Relaxed structures from a DFT study of these cases:
- a 2-atom Mn cluster on bare monoclinic HfO2(-111)
- a single Mn adatom on bare monoclinic HfO2(-111)
- a 3-atom Mn cluster on bare monoclinic HfO2(-111)
- a 4-atom Mn cluster on bare monoclinic HfO2(-111)
- a 5-atom Mn cluster on bare monoclinic HfO2(-111)
- a 6-atom Mn cluster on bare monoclinic HfO2(-111)

They can include metastable forms and reference structures, such as a clean host or a free molecule. Learned potentials proposed many of the starting structures, and made any amorphous part.

A slab (Hf36Mn6O72, net moment 10 μB), relaxed in r2SCAN+rVV10 with the first 36 atoms held:
114
Lattice="11.8704 0 0 -4.9449 11.0328 0 0 0 27.3" pbc="T T F"
O 7.924 3.174 2
O 2.319 6.852 2
O -3.286 10.529 2
O 10.59 0.416 2.448
O 4.985 4.093 2.448
O -0.62 7.771 2.448
O 4.385 0.5 2.553
O -1.22 4.177 2.553
O 5.045 7.855 2.553
O 8.164 0.628 2.949
Hf 9.442 2.306 2.904
O 2.559 4.306 2.949
Hf 3.837 5.984 2.904
O -3.046 7.983 2.949
Hf -1.768 9.662 2.904
O 1.771 1.988 3.136
O 8.036 5.665 3.136
O 2.431 9.343 3.136
Hf 3.79 2.556 3.16
Hf -1.815 6.234 3.16
Hf 4.451 9.911 3.16
Hf 6.25 0.095 3.445
Hf 0.579 0.316 3.425
Hf 0.645 3.772 3.445
Hf 6.844 3.994 3.425
Hf 6.91 7.45 3.445
Hf 1.239 7.671 3.425
O 5.826 2.098 3.943
O 0.221 5.776 3.943
O 6.486 9.454 3.943
O -0.571 2.208 4.154
O 5.695 5.886 4.154
O 0.09 9.564 4.154
O 8.513 3.06 4.492
O 2.908 6.738 4.492
O -2.697 10.416 4.492
O 3.735 2.919 5.137
O -1.864 6.593 5.12
O 4.4 10.249 5.132
O 6.64 0.183 5.497
O 1.039 3.848 5.505
O 7.298 7.538 5.497
O 0.231 0.268 5.733
O 6.494 3.942 5.738
O 0.887 7.628 5.729
Hf 5.472 2.037 6.029
Hf 6.145 9.367 6.029
Hf -0.108 5.706 6.061
O 4.208 0.43 6.159
O -1.388 4.093 6.17
O 4.871 7.787 6.219
Hf -0.285 2.251 6.267
Hf 5.995 5.926 6.287
Hf 0.368 9.595 6.266
Hf 8.545 3.545 6.491
Hf 2.917 7.182 6.505
Hf -2.668 10.893 6.471
O 9.645 1.667 6.585
O 4.057 5.357 6.59
O -1.559 9.034 6.611
Hf 8.374 0.09 6.723
Hf -2.82 7.405 6.748
Hf 2.76 3.807 6.78
O 1.764 1.847 7.046
O 8.053 5.506 7.029
O 2.424 9.189 7.041
O 7.218 1.927 7.282
O 1.633 5.616 7.272
O -3.987 9.282 7.272
O -1.151 6.492 7.62
O 4.494 2.852 7.654
O 5.174 10.229 7.65
O -0.262 2.721 8.29
O 6.091 6.418 8.27
O 0.449 10.179 8.266
O 8.852 3.57 8.625
O -2.365 10.954 8.585
O 3.254 7.32 8.672
O 8.047 0.013 8.821
O 2.411 3.709 8.882
O -3.199 7.378 8.873
Hf 1.472 1.777 9.231
Hf 2.103 9.124 9.232
Hf 7.611 2.001 9.324
O 0.8 7.536 9.289
Hf -3.607 9.391 9.302
Hf 7.656 5.457 9.36
O 0.232 0.164 9.57
Hf 4.487 3.199 9.622
O 6.511 3.756 9.614
Hf 2.036 5.75 9.551
Hf 5.149 10.669 9.597
Hf -1.186 6.98 9.656
O 0.05 5.147 9.818
Hf 5.082 7.301 9.819
Hf -0.555 10.845 9.833
O 5.738 1.427 9.908
Hf -1.222 3.491 9.853
O 6.374 8.903 9.896
O 4.119 5.21 9.957
O 9.503 1.618 10.227
O -1.759 9.052 10.206
O 3.258 1.632 10.31
O -2.354 5.343 10.355
O 3.926 9.182 10.396
O 0.421 2.586 10.789
O 6.522 6.198 10.814
O 0.916 9.807 10.799
Mn 0.792 8.091 11.824
Mn 4.69 5.625 11.962
Mn -0.25 5.662 12.022
Mn 1.532 3.523 12.154
Mn 3.422 8.046 12.167
Mn 2.22 5.918 12.621

A slab (Hf36Mn6O72, net moment 14 μB), relaxed in r2SCAN+rVV10 with the first 36 atoms held:
114
Lattice="11.8704 0 0 -4.9449 11.0328 0 0 0 27.3" pbc="T T F"
O 7.924 3.174 2
O 2.319 6.852 2
O -3.286 10.529 2
O 10.59 0.416 2.448
O 4.985 4.093 2.448
O -0.62 7.771 2.448
O 4.385 0.5 2.553
O -1.22 4.177 2.553
O 5.045 7.855 2.553
O 8.164 0.628 2.949
Hf 9.442 2.306 2.904
O 2.559 4.306 2.949
Hf 3.837 5.984 2.904
O -3.046 7.983 2.949
Hf -1.768 9.662 2.904
O 1.771 1.988 3.136
O 8.036 5.665 3.136
O 2.431 9.343 3.136
Hf 3.79 2.556 3.16
Hf -1.815 6.234 3.16
Hf 4.451 9.911 3.16
Hf 6.25 0.095 3.445
Hf 0.579 0.316 3.425
Hf 0.645 3.772 3.445
Hf 6.844 3.994 3.425
Hf 6.91 7.45 3.445
Hf 1.239 7.671 3.425
O 5.826 2.098 3.943
O 0.221 5.776 3.943
O 6.486 9.454 3.943
O -0.571 2.208 4.154
O 5.695 5.886 4.154
O 0.09 9.564 4.154
O 8.513 3.06 4.492
O 2.908 6.738 4.492
O -2.697 10.416 4.492
O 3.733 2.9 5.128
O -1.869 6.561 5.135
O 4.395 10.263 5.135
O 6.637 0.16 5.504
O 1.039 3.857 5.502
O 7.294 7.54 5.499
O 0.237 0.266 5.749
O 6.49 3.955 5.724
O 0.884 7.609 5.733
Hf -0.117 5.684 6.037
Hf 6.123 9.397 6.047
Hf 5.493 2.032 6.059
O 4.222 0.42 6.219
O -1.389 4.109 6.218
O 4.864 7.788 6.184
Hf -0.272 2.253 6.298
Hf 5.968 5.923 6.26
Hf 0.373 9.598 6.256
Hf 8.528 3.51 6.493
Hf 2.931 7.201 6.47
O -1.576 9.017 6.545
Hf -2.667 10.883 6.492
O 9.665 1.683 6.577
O 4.034 5.363 6.577
Hf -2.836 7.443 6.723
Hf 8.386 0.117 6.778
Hf 2.8 3.737 6.766
O 8.016 5.521 7.033
O 2.408 9.184 7.036
O 1.797 1.824 7.056
O 7.251 1.933 7.235
O 1.614 5.586 7.297
O -3.996 9.267 7.295
O 4.5 2.891 7.632
O -1.09 6.56 7.659
O 5.155 10.213 7.671
O -0.198 2.712 8.293
O 6.02 6.449 8.276
O 0.348 9.972 8.303
O 8.821 3.661 8.626
O 3.216 7.262 8.592
O -2.368 10.888 8.616
O -3.176 7.347 8.833
O 3.047 11.011 8.841
O 2.442 3.676 8.9
Hf 7.711 5.441 9.209
Hf 2.093 9.091 9.198
Hf 1.408 1.734 9.298
Hf 1.978 5.68 9.344
Hf -3.617 9.341 9.342
Hf 7.578 2.035 9.466
O 6.394 3.848 9.472
O 0.246 0.076 9.649
Hf -1.131 6.936 9.622
O 0.877 7.489 9.645
O 5.624 1.429 9.664
Hf 4.403 3.152 9.72
Hf 5.129 10.552 9.706
O 9.737 1.577 9.831
Hf 5.018 7.141 9.846
Hf -1.25 3.534 9.882
O 0.072 5.182 9.892
O 6.352 8.774 9.89
Hf -0.548 10.808 9.869
O -1.726 8.947 10.248
O 3.805 5.394 10.286
O 3.224 1.577 10.362
O -2.38 5.442 10.419
O 3.844 8.97 10.374
O 0.386 2.576 10.82
O 6.534 6.157 10.794
O 1.111 9.998 10.804
Mn 6.243 4.399 11.646
Mn 9.036 1.785 11.653
Mn 2.771 10.638 11.816
Mn 8.854 4.154 12.242
Mn -0.51 1.906 12.476
Mn 6.85 2.184 12.78

A slab (Hf36Mn6O72, net moment 10 μB), relaxed in r2SCAN+rVV10 with the first 36 atoms held:
114
Lattice="11.8704 0 0 -4.9449 11.0328 0 0 0 27.3" pbc="T T F"
O 7.924 3.174 2
O 2.319 6.852 2
O -3.286 10.529 2
O 10.59 0.416 2.448
O 4.985 4.093 2.448
O -0.62 7.771 2.448
O 4.385 0.5 2.553
O -1.22 4.177 2.553
O 5.045 7.855 2.553
O 8.164 0.628 2.949
Hf 9.442 2.306 2.904
O 2.559 4.306 2.949
Hf 3.837 5.984 2.904
O -3.046 7.983 2.949
Hf -1.768 9.662 2.904
O 1.771 1.988 3.136
O 8.036 5.665 3.136
O 2.431 9.343 3.136
Hf 3.79 2.556 3.16
Hf -1.815 6.234 3.16
Hf 4.451 9.911 3.16
Hf 6.25 0.095 3.445
Hf 0.579 0.316 3.425
Hf 0.645 3.772 3.445
Hf 6.844 3.994 3.425
Hf 6.91 7.45 3.445
Hf 1.239 7.671 3.425
O 5.826 2.098 3.943
O 0.221 5.776 3.943
O 6.486 9.454 3.943
O -0.571 2.208 4.154
O 5.695 5.886 4.154
O 0.09 9.564 4.154
O 8.513 3.06 4.492
O 2.908 6.738 4.492
O -2.697 10.416 4.492
O 3.73 2.884 5.134
O -1.89 6.554 5.125
O 4.399 10.232 5.13
O 6.633 0.175 5.503
O 1.027 3.838 5.504
O 7.296 7.527 5.5
O 0.233 0.264 5.736
O 6.496 3.94 5.724
O 0.893 7.628 5.729
Hf 5.475 2.022 6.032
Hf -0.12 5.707 6.042
Hf 6.161 9.37 6.04
O 4.218 0.429 6.242
O 4.883 7.78 6.24
Hf -0.283 2.231 6.292
O -1.378 4.095 6.258
Hf 5.976 5.917 6.261
Hf 0.374 9.601 6.31
O 9.622 1.67 6.528
Hf 8.541 3.52 6.477
O 4.038 5.347 6.545
Hf 2.921 7.189 6.488
O -1.575 9.045 6.549
Hf -2.679 10.875 6.505
Hf 8.377 0.075 6.727
Hf 2.76 3.771 6.748
Hf -2.822 7.455 6.756
O 1.777 1.834 7.065
O 8.012 5.502 7.059
O 2.45 9.175 7.051
O 7.213 1.918 7.28
O 1.625 5.607 7.262
O -3.982 9.279 7.289
O 4.534 2.917 7.638
O -1.092 6.607 7.584
O 5.192 10.273 7.627
O -0.31 2.508 8.33
O 5.973 6.32 8.301
O 0.422 10.008 8.324
O 8.803 3.561 8.608
O 3.193 7.228 8.647
O -2.407 10.948 8.677
O 2.418 3.677 8.834
O -3.206 7.314 8.849
O 3.098 11.022 8.819
Hf 7.666 5.407 9.239
Hf 1.429 1.733 9.312
Hf 7.591 1.975 9.328
Hf 2.085 9.103 9.279
Hf 2.012 5.644 9.422
Hf -3.588 9.352 9.436
O 0.004 5.021 9.51
Hf 4.474 3.244 9.603
Hf -1.157 6.841 9.618
Hf 5.134 10.564 9.594
O 0.212 0.093 9.728
O 6.501 3.795 9.677
O 6.315 8.78 9.7
Hf 5.019 7.152 9.832
O 0.89 7.43 9.755
O 5.705 1.486 9.855
Hf -1.274 3.405 9.877
O -1.523 8.902 9.902
Hf -0.581 10.904 9.936
O 9.451 1.584 10.241
O 3.973 5.257 10.159
O 3.281 1.728 10.303
O 9.447 5.259 10.35
O 3.94 9.024 10.3
O 0.429 2.675 10.82
O 6.647 6.352 10.825
O 1.165 10.066 10.796
Mn 0.627 4.349 11.862
Mn 7.781 7.557 11.908
Mn -1.689 8.668 11.935
Mn 0.605 6.98 12.047
Mn -1.763 5.713 12.289
Mn 0.662 9.529 12.586

A slab (Hf36Mn6O72, net moment 24 μB), relaxed in r2SCAN+rVV10 with the first 36 atoms held:
114
Lattice="11.8704 0 0 -4.9449 11.0328 0 0 0 27.3" pbc="T T F"
O 7.924 3.174 2
O 2.319 6.852 2
O -3.286 10.529 2
O 10.59 0.416 2.448
O 4.985 4.093 2.448
O -0.62 7.771 2.448
O 4.385 0.5 2.553
O -1.22 4.177 2.553
O 5.045 7.855 2.553
O 8.164 0.628 2.949
Hf 9.442 2.306 2.904
O 2.559 4.306 2.949
Hf 3.837 5.984 2.904
O -3.046 7.983 2.949
Hf -1.768 9.662 2.904
O 1.771 1.988 3.136
O 8.036 5.665 3.136
O 2.431 9.343 3.136
Hf 3.79 2.556 3.16
Hf -1.815 6.234 3.16
Hf 4.451 9.911 3.16
Hf 6.25 0.095 3.445
Hf 0.579 0.316 3.425
Hf 0.645 3.772 3.445
Hf 6.844 3.994 3.425
Hf 6.91 7.45 3.445
Hf 1.239 7.671 3.425
O 5.826 2.098 3.943
O 0.221 5.776 3.943
O 6.486 9.454 3.943
O -0.571 2.208 4.154
O 5.695 5.886 4.154
O 0.09 9.564 4.154
O 8.513 3.06 4.492
O 2.908 6.738 4.492
O -2.697 10.416 4.492
O 3.736 2.896 5.133
O -1.876 6.581 5.141
O 4.403 10.25 5.125
O 6.639 0.182 5.495
O 1.025 3.868 5.498
O 7.304 7.517 5.505
O 0.216 0.267 5.731
O 6.494 3.941 5.733
O 0.892 7.617 5.742
Hf 5.477 2.019 6.034
Hf 6.173 9.371 6.039
Hf -0.148 5.722 6.053
O 4.216 0.434 6.205
O -1.402 4.104 6.188
O 4.887 7.775 6.206
Hf -0.294 2.249 6.261
Hf 5.984 5.922 6.272
Hf 0.378 9.6 6.285
Hf 8.536 3.528 6.486
Hf 2.94 7.201 6.483
Hf -2.685 10.877 6.498
O 9.637 1.672 6.588
O 4.036 5.343 6.565
O -1.551 9.042 6.578
Hf 8.374 0.07 6.728
Hf 2.761 3.76 6.734
Hf -2.818 7.462 6.8
O 1.737 1.855 7.018
O 2.458 9.177 7.03
O 8.016 5.505 7.07
O 7.207 1.918 7.282
O 1.614 5.594 7.291
O -3.962 9.286 7.253
O 5.148 10.21 7.626
O 4.511 2.887 7.661
O -1.104 6.547 7.675
O -0.264 2.757 8.282
O 5.979 6.345 8.311
O 0.489 10.086 8.27
O 2.579 0.013 8.612
O 8.798 3.558 8.612
O 3.241 7.24 8.614
O 8.04 0.008 8.831
O 2.437 3.671 8.837
O -3.221 7.331 8.867
Hf 1.384 1.787 9.267
Hf 7.586 2.002 9.327
Hf 7.721 5.424 9.27
Hf 1.986 5.678 9.338
Hf 2.087 9.098 9.276
O 0.147 0.148 9.466
Hf -3.594 9.419 9.465
Hf 4.463 3.262 9.626
O 0.916 7.448 9.637
Hf 5.107 10.575 9.585
O 6.472 3.82 9.673
Hf -1.15 6.866 9.738
O -1.462 8.935 9.748
O 5.659 1.509 9.849
Hf 5.047 7.165 9.848
O 6.319 8.825 9.809
Hf -0.58 10.879 9.829
Hf -1.198 3.434 9.899
O 0.106 5.115 9.902
O 9.448 1.612 10.235
O 3.875 5.296 10.244
O 9.495 5.248 10.346
O 3.915 9.013 10.316
O 3.21 1.764 10.481
O 0.327 2.527 10.788
O 6.659 6.352 10.838
O 1.099 9.983 10.807
Mn -2.079 9.107 11.583
Mn 7.868 7.529 11.91
Mn 2.481 0.467 12.003
Mn 0.159 9.569 12.463
Mn -1.447 7.301 13.061
Mn -2.938 9.374 13.788

A slab (Hf36Mn6O72, net moment 24 μB), relaxed in r2SCAN+rVV10 with the first 36 atoms held:
114
Lattice="11.8704 0 0 -4.9449 11.0328 0 0 0 27.3" pbc="T T F"
O 7.924 3.174 2
O 2.319 6.852 2
O -3.286 10.529 2
O 10.59 0.416 2.448
O 4.985 4.093 2.448
O -0.62 7.771 2.448
O 4.385 0.5 2.553
O -1.22 4.177 2.553
O 5.045 7.855 2.553
O 8.164 0.628 2.949
Hf 9.442 2.306 2.904
O 2.559 4.306 2.949
Hf 3.837 5.984 2.904
O -3.046 7.983 2.949
Hf -1.768 9.662 2.904
O 1.771 1.988 3.136
O 8.036 5.665 3.136
O 2.431 9.343 3.136
Hf 3.79 2.556 3.16
Hf -1.815 6.234 3.16
Hf 4.451 9.911 3.16
Hf 6.25 0.095 3.445
Hf 0.579 0.316 3.425
Hf 0.645 3.772 3.445
Hf 6.844 3.994 3.425
Hf 6.91 7.45 3.445
Hf 1.239 7.671 3.425
O 5.826 2.098 3.943
O 0.221 5.776 3.943
O 6.486 9.454 3.943
O -0.571 2.208 4.154
O 5.695 5.886 4.154
O 0.09 9.564 4.154
O 8.513 3.06 4.492
O 2.908 6.738 4.492
O -2.697 10.416 4.492
O 3.743 2.895 5.125
O -1.868 6.575 5.134
O 4.389 10.257 5.14
O 6.643 0.163 5.505
O 1.035 3.859 5.495
O 7.29 7.547 5.498
O 0.232 0.262 5.741
O 6.481 3.945 5.732
O 0.888 7.619 5.731
Hf 5.511 2.015 6.037
Hf -0.127 5.696 6.033
Hf 6.118 9.399 6.052
O 4.226 0.42 6.207
O -1.391 4.113 6.202
O 4.862 7.781 6.186
Hf -0.283 2.244 6.285
Hf 5.972 5.927 6.261
Hf 0.38 9.598 6.271
Hf 8.525 3.527 6.497
Hf 2.93 7.208 6.487
Hf -2.665 10.88 6.484
O 9.659 1.688 6.579
O 4.033 5.348 6.592
O -1.567 9.021 6.567
Hf 2.769 3.748 6.729
Hf -2.844 7.438 6.734
Hf 8.393 0.105 6.799
O 1.797 1.822 7.033
O 8.003 5.536 7.015
O 2.41 9.182 7.066
O 7.246 1.931 7.255
O 1.601 5.595 7.282
O -3.989 9.272 7.292
O 4.486 2.852 7.628
O -1.094 6.562 7.662
O 5.16 10.22 7.671
O -0.169 2.743 8.269
O 6.002 6.437 8.281
O 0.376 10.027 8.312
O 8.841 3.693 8.608
O 3.19 7.239 8.611
O -2.36 10.919 8.615
O 2.436 3.689 8.833
O -3.166 7.348 8.841
O 3.04 11.004 8.862
Hf 1.423 1.746 9.279
Hf 7.65 5.466 9.269
Hf 1.981 5.684 9.326
Hf 2.115 9.107 9.275
Hf -3.617 9.356 9.337
Hf 7.613 2.067 9.451
O 6.411 3.827 9.462
O 0.257 0.095 9.628
Hf 4.443 3.221 9.585
Hf -1.142 6.938 9.626
O 9.745 1.579 9.73
O 0.864 7.5 9.679
Hf 5.119 10.543 9.737
O 5.658 1.472 9.82
Hf -1.242 3.528 9.827
Hf -0.561 10.843 9.847
O 0.055 5.187 9.856
Hf 5.068 7.114 9.898
O 6.375 8.796 9.905
O 3.843 5.296 10.233
O -1.729 8.974 10.245
O 3.251 1.662 10.317
O 3.894 8.923 10.345
O -2.397 5.431 10.48
O 0.426 2.624 10.812
O 6.59 6.202 10.786
O 1.057 10.037 10.842
Mn 9.134 1.73 11.564
Mn 7.165 0.238 11.918
Mn 8.742 4.107 12.003
Mn -0.526 2.212 12.47
Mn 4.832 10.91 12.984
Mn 8.444 1.993 13.833

A slab (Hf36Mn6O72, net moment 4 μB), relaxed in r2SCAN+rVV10 with the first 36 atoms held:
114
Lattice="11.8704 0 0 -4.9449 11.0328 0 0 0 27.3" pbc="T T F"
O 7.924 3.174 2
O 2.319 6.852 2
O -3.286 10.529 2
O 10.59 0.416 2.448
O 4.985 4.093 2.448
O -0.62 7.771 2.448
O 4.385 0.5 2.553
O -1.22 4.177 2.553
O 5.045 7.855 2.553
O 8.164 0.628 2.949
Hf 9.442 2.306 2.904
O 2.559 4.306 2.949
Hf 3.837 5.984 2.904
O -3.046 7.983 2.949
Hf -1.768 9.662 2.904
O 1.771 1.988 3.136
O 8.036 5.665 3.136
O 2.431 9.343 3.136
Hf 3.79 2.556 3.16
Hf -1.815 6.234 3.16
Hf 4.451 9.911 3.16
Hf 6.25 0.095 3.445
Hf 0.579 0.316 3.425
Hf 0.645 3.772 3.445
Hf 6.844 3.994 3.425
Hf 6.91 7.45 3.445
Hf 1.239 7.671 3.425
O 5.826 2.098 3.943
O 0.221 5.776 3.943
O 6.486 9.454 3.943
O -0.571 2.208 4.154
O 5.695 5.886 4.154
O 0.09 9.564 4.154
O 8.513 3.06 4.492
O 2.908 6.738 4.492
O -2.697 10.416 4.492
O 3.735 2.899 5.128
O -1.87 6.561 5.135
O 4.393 10.262 5.135
O 6.638 0.161 5.504
O 1.04 3.859 5.502
O 7.293 7.539 5.5
O 0.235 0.265 5.748
O 6.491 3.954 5.723
O 0.883 7.609 5.731
Hf -0.118 5.687 6.037
Hf 5.498 2.03 6.058
Hf 6.117 9.401 6.055
O 4.223 0.419 6.215
O -1.389 4.11 6.215
O 4.864 7.783 6.181
Hf -0.272 2.252 6.293
Hf 5.97 5.924 6.261
Hf 0.375 9.598 6.256
Hf 8.527 3.51 6.491
Hf 2.932 7.199 6.47
O -1.577 9.015 6.543
Hf -2.667 10.878 6.489
O 9.666 1.685 6.576
O 4.035 5.361 6.581
Hf -2.839 7.442 6.725
Hf 8.39 0.115 6.782
Hf 2.798 3.737 6.762
O 8.011 5.522 7.035
O 2.41 9.18 7.033
O 1.801 1.821 7.051
O 7.253 1.936 7.24
O 1.616 5.591 7.298
O -3.997 9.266 7.297
O 4.506 2.891 7.632
O -1.096 6.558 7.661
O 5.151 10.217 7.675
O -0.179 2.73 8.28
O 6.013 6.439 8.287
O 0.348 9.965 8.297
O 8.816 3.67 8.627
O 3.223 7.264 8.603
O -2.371 10.888 8.614
O -3.183 7.344 8.834
O 3.032 11.009 8.839
O 2.445 3.675 8.889
Hf 7.71 5.442 9.214
Hf 2.095 9.085 9.197
Hf 1.415 1.728 9.284
Hf 1.982 5.678 9.345
Hf -3.625 9.341 9.343
Hf 7.586 2.029 9.469
O 6.398 3.845 9.499
Hf -1.135 6.936 9.623
O 0.876 7.483 9.639
O 0.25 0.075 9.656
O 5.626 1.424 9.667
Hf 4.406 3.151 9.706
Hf 5.119 10.565 9.739
O 9.745 1.587 9.771
Hf -1.245 3.539 9.857
O 0.077 5.182 9.894
Hf 5.023 7.147 9.855
O 6.346 8.775 9.911
Hf -0.55 10.809 9.858
O -1.735 8.945 10.246
O 3.819 5.38 10.284
O 3.226 1.579 10.352
O -2.378 5.441 10.419
O 3.825 8.994 10.397
O 0.406 2.587 10.805
O 6.532 6.154 10.807
O 1.089 9.986 10.794
Mn 9.146 1.778 11.633
Mn 6.249 4.4 11.688
Mn 2.714 10.714 11.719
Mn 8.887 4.112 12.257
Mn -0.46 1.98 12.467
Mn 7.003 2.074 12.768

A slab (Hf36Mn6O72, net moment 10 μB), relaxed in r2SCAN+rVV10 with the first 36 atoms held:
114
Lattice="11.8704 0 0 -4.9449 11.0328 0 0 0 27.3" pbc="T T F"
O 7.924 3.174 2
O 2.319 6.852 2
O -3.286 10.529 2
O 10.59 0.416 2.448
O 4.985 4.093 2.448
O -0.62 7.771 2.448
O 4.385 0.5 2.553
O -1.22 4.177 2.553
O 5.045 7.855 2.553
O 8.164 0.628 2.949
Hf 9.442 2.306 2.904
O 2.559 4.306 2.949
Hf 3.837 5.984 2.904
O -3.046 7.983 2.949
Hf -1.768 9.662 2.904
O 1.771 1.988 3.136
O 8.036 5.665 3.136
O 2.431 9.343 3.136
Hf 3.79 2.556 3.16
Hf -1.815 6.234 3.16
Hf 4.451 9.911 3.16
Hf 6.25 0.095 3.445
Hf 0.579 0.316 3.425
Hf 0.645 3.772 3.445
Hf 6.844 3.994 3.425
Hf 6.91 7.45 3.445
Hf 1.239 7.671 3.425
O 5.826 2.098 3.943
O 0.221 5.776 3.943
O 6.486 9.454 3.943
O -0.571 2.208 4.154
O 5.695 5.886 4.154
O 0.09 9.564 4.154
O 8.513 3.06 4.492
O 2.908 6.738 4.492
O -2.697 10.416 4.492
O 3.738 2.922 5.136
O -1.865 6.597 5.116
O 4.401 10.252 5.132
O 6.64 0.185 5.497
O 1.039 3.847 5.503
O 7.297 7.539 5.497
O 0.231 0.267 5.734
O 6.494 3.942 5.737
O 0.887 7.628 5.729
Hf 5.474 2.039 6.028
Hf 6.144 9.368 6.031
Hf -0.106 5.705 6.059
O 4.208 0.43 6.156
O -1.387 4.092 6.162
O 4.873 7.786 6.215
Hf -0.285 2.252 6.267
Hf 5.995 5.927 6.289
Hf 0.369 9.596 6.266
Hf 8.546 3.547 6.492
Hf 2.918 7.182 6.505
Hf -2.666 10.893 6.47
O 9.646 1.668 6.587
O 4.06 5.358 6.595
O -1.557 9.034 6.621
Hf 8.374 0.09 6.723
Hf -2.822 7.402 6.744
Hf 2.761 3.807 6.778
O 1.769 1.847 7.045
O 8.05 5.508 7.029
O 2.424 9.191 7.041
O 7.221 1.932 7.283
O 1.638 5.617 7.264
O -3.987 9.281 7.275
O -1.161 6.481 7.61
O 4.496 2.851 7.652
O 5.174 10.231 7.652
O -0.256 2.721 8.287
O 6.085 6.413 8.278
O 0.454 10.191 8.264
O 8.861 3.579 8.629
O -2.368 10.957 8.587
O 3.258 7.324 8.676
O 8.046 0.013 8.821
O 2.413 3.713 8.881
O -3.196 7.377 8.876
Hf 1.472 1.78 9.228
O 0.795 7.548 9.249
Hf 2.103 9.127 9.232
Hf 7.618 2.005 9.324
Hf -3.611 9.392 9.303
Hf 7.662 5.465 9.374
Hf 2.026 5.761 9.546
O 0.23 0.165 9.567
Hf 4.492 3.198 9.619
O 6.515 3.762 9.606
Hf -1.174 6.997 9.637
Hf 5.148 10.669 9.602
O 0.052 5.155 9.778
Hf 5.09 7.287 9.836
Hf -0.558 10.855 9.825
O 5.743 1.433 9.909
Hf -1.216 3.504 9.852
O 6.372 8.903 9.902
O 4.11 5.21 9.97
O 9.504 1.617 10.225
O -1.754 9.057 10.201
O 3.265 1.637 10.304
O -2.338 5.345 10.383
O 3.92 9.187 10.415
O 0.42 2.587 10.784
O 6.53 6.207 10.816
O 0.91 9.814 10.799
Mn 0.734 8.154 11.877
Mn 4.547 5.592 11.974
Mn -0.375 5.716 12.021
Mn 1.441 3.586 12.153
Mn 3.38 8.053 12.151
Mn 2.103 5.967 12.637

A slab (Hf36Mn6O72, net moment 4 μB), relaxed in r2SCAN+rVV10 with the first 36 atoms held:
114
Lattice="11.8704 0 0 -4.9449 11.0328 0 0 0 27.3" pbc="T T F"
O 7.924 3.174 2
O 2.319 6.852 2
O -3.286 10.529 2
O 10.59 0.416 2.448
O 4.985 4.093 2.448
O -0.62 7.771 2.448
O 4.385 0.5 2.553
O -1.22 4.177 2.553
O 5.045 7.855 2.553
O 8.164 0.628 2.949
Hf 9.442 2.306 2.904
O 2.559 4.306 2.949
Hf 3.837 5.984 2.904
O -3.046 7.983 2.949
Hf -1.768 9.662 2.904
O 1.771 1.988 3.136
O 8.036 5.665 3.136
O 2.431 9.343 3.136
Hf 3.79 2.556 3.16
Hf -1.815 6.234 3.16
Hf 4.451 9.911 3.16
Hf 6.25 0.095 3.445
Hf 0.579 0.316 3.425
Hf 0.645 3.772 3.445
Hf 6.844 3.994 3.425
Hf 6.91 7.45 3.445
Hf 1.239 7.671 3.425
O 5.826 2.098 3.943
O 0.221 5.776 3.943
O 6.486 9.454 3.943
O -0.571 2.208 4.154
O 5.695 5.886 4.154
O 0.09 9.564 4.154
O 8.513 3.06 4.492
O 2.908 6.738 4.492
O -2.697 10.416 4.492
O 3.736 2.898 5.134
O -1.875 6.583 5.14
O 4.403 10.25 5.125
O 6.64 0.181 5.494
O 1.025 3.87 5.498
O 7.304 7.518 5.506
O 0.216 0.267 5.73
O 6.492 3.94 5.732
O 0.892 7.616 5.742
Hf 5.478 2.017 6.034
Hf 6.174 9.37 6.039
Hf -0.149 5.722 6.054
O 4.213 0.436 6.199
O -1.405 4.104 6.183
O 4.886 7.774 6.202
Hf -0.294 2.248 6.259
Hf 5.984 5.92 6.27
Hf 0.379 9.598 6.28
Hf 8.535 3.529 6.485
Hf 2.942 7.199 6.484
Hf -2.686 10.882 6.499
O 9.639 1.67 6.59
O 4.038 5.34 6.569
O -1.547 9.044 6.577
Hf 8.375 0.069 6.727
Hf 2.759 3.759 6.734
Hf -2.817 7.465 6.801
O 1.735 1.858 7.016
O 2.464 9.173 7.029
O 8.016 5.503 7.065
O 7.208 1.916 7.281
O 1.615 5.592 7.295
O -3.959 9.288 7.253
O 5.15 10.208 7.628
O 4.509 2.879 7.663
O -1.106 6.546 7.676
O -0.264 2.764 8.279
O 5.98 6.35 8.308
O 0.511 10.111 8.257
O 2.573 0.024 8.613
O 8.798 3.559 8.61
O 3.243 7.239 8.616
O 8.045 0.008 8.831
O 2.438 3.668 8.843
O -3.231 7.329 8.864
Hf 1.379 1.791 9.27
Hf 7.588 2 9.325
Hf 7.723 5.421 9.263
Hf 1.986 5.677 9.34
Hf 2.097 9.098 9.27
O 0.151 0.149 9.469
Hf -3.587 9.416 9.463
Hf 4.465 3.256 9.627
O 0.919 7.456 9.639
Hf 5.111 10.576 9.586
O 6.467 3.819 9.66
Hf -1.152 6.885 9.741
O -1.459 8.948 9.688
Hf 5.052 7.164 9.847
O 6.323 8.825 9.816
Hf -0.578 10.868 9.808
O 5.663 1.504 9.854
Hf -1.197 3.445 9.896
O 0.105 5.127 9.905
O 9.451 1.613 10.231
O 3.879 5.291 10.241
O 9.491 5.258 10.343
O 3.915 9.015 10.316
O 3.211 1.74 10.486
O 0.325 2.537 10.782
O 6.664 6.344 10.836
O 1.084 9.976 10.802
Mn -2.109 9.059 11.608
Mn 7.926 7.49 11.889
Mn 2.543 0.459 12.018
Mn 0.12 9.429 12.388
Mn -1.431 7.379 13.116
Mn -2.992 9.511 13.675
